Relaxed structures: In

In pure In, every In atom was replaced by Cu or Pt. Each began in the structure of In, and the atoms and the lattice relaxed within its symmetry.

In (Im-3m), relaxed in r2SCAN (our DFT code):
{"group": "Im-3m", "cell": {"a": 3.759}, "sites": [["In", "2a", 0, 0, 0]]}

In (Im-3m), relaxed in AM05 (Quantum ESPRESSO):
{"group": "Im-3m", "cell": {"a": 3.721}, "sites": [["In", "2a", 0, 0, 0]]}

In (Im-3m), relaxed in SCAN (VASP):
{"group": "Im-3m", "cell": {"a": 3.758}, "sites": [["In", "2a", 0, 0, 0]]}

In (Im-3m), relaxed in HSE03 (our DFT code):
{"group": "Im-3m", "cell": {"a": 3.787}, "sites": [["In", "2a", 0, 0, 0]]}

In (Im-3m), relaxed in HSE06 (our DFT code):
{"group": "Im-3m", "cell": {"a": 3.782}, "sites": [["In", "2a", 0, 0, 0]]}

In (Im-3m), relaxed in optB88-vdW (CP2K):
{"group": "Im-3m", "cell": {"a": 3.839}, "sites": [["In", "2a", 0, 0, 0]]}

Cu (Im-3m), unstable to distortion according to a learned potential, relaxed in r2SCAN (our DFT code):
{"group": "Im-3m", "cell": {"a": 2.841}, "sites": [["Cu", "2a", 0, 0, 0]]}

Cu (Im-3m), unstable to distortion according to a learned potential, relaxed in AM05 (Quantum ESPRESSO):
{"group": "Im-3m", "cell": {"a": 2.824}, "sites": [["Cu", "2a", 0, 0, 0]]}

Cu (Im-3m), unstable to distortion according to a learned potential, relaxed in HSE03 (our DFT code):
{"group": "Im-3m", "cell": {"a": 2.889}, "sites": [["Cu", "2a", 0, 0, 0]]}

Cu (Im-3m), unstable to distortion according to a learned potential, relaxed in HSE06 (our DFT code):
{"group": "Im-3m", "cell": {"a": 2.888}, "sites": [["Cu", "2a", 0, 0, 0]]}

Cu (Im-3m), unstable to distortion according to a learned potential, relaxed in optB88-vdW (CP2K):
{"group": "Im-3m", "cell": {"a": 2.905}, "sites": [["Cu", "2a", 0, 0, 0]]}

Pt (Im-3m), unstable to distortion according to a learned potential, relaxed in r2SCAN (our DFT code):
{"group": "Im-3m", "cell": {"a": 3.14}, "sites": [["Pt", "2a", 0, 0, 0]]}

Pt (Im-3m), unstable to distortion according to a learned potential, relaxed in AM05 (Quantum ESPRESSO):
{"group": "Im-3m", "cell": {"a": 3.113}, "sites": [["Pt", "2a", 0, 0, 0]]}

Pt (Im-3m), unstable to distortion according to a learned potential, relaxed in SCAN (VASP):
{"group": "Im-3m", "cell": {"a": 3.106}, "sites": [["Pt", "2a", 0, 0, 0]]}

Pt (Im-3m), unstable to distortion according to a learned potential, relaxed in HSE03 (our DFT code):
{"group": "Im-3m", "cell": {"a": 3.129}, "sites": [["Pt", "2a", 0, 0, 0]]}

Pt (Im-3m), unstable to distortion according to a learned potential, relaxed in HSE06 (our DFT code):
{"group": "Im-3m", "cell": {"a": 3.126}, "sites": [["Pt", "2a", 0, 0, 0]]}
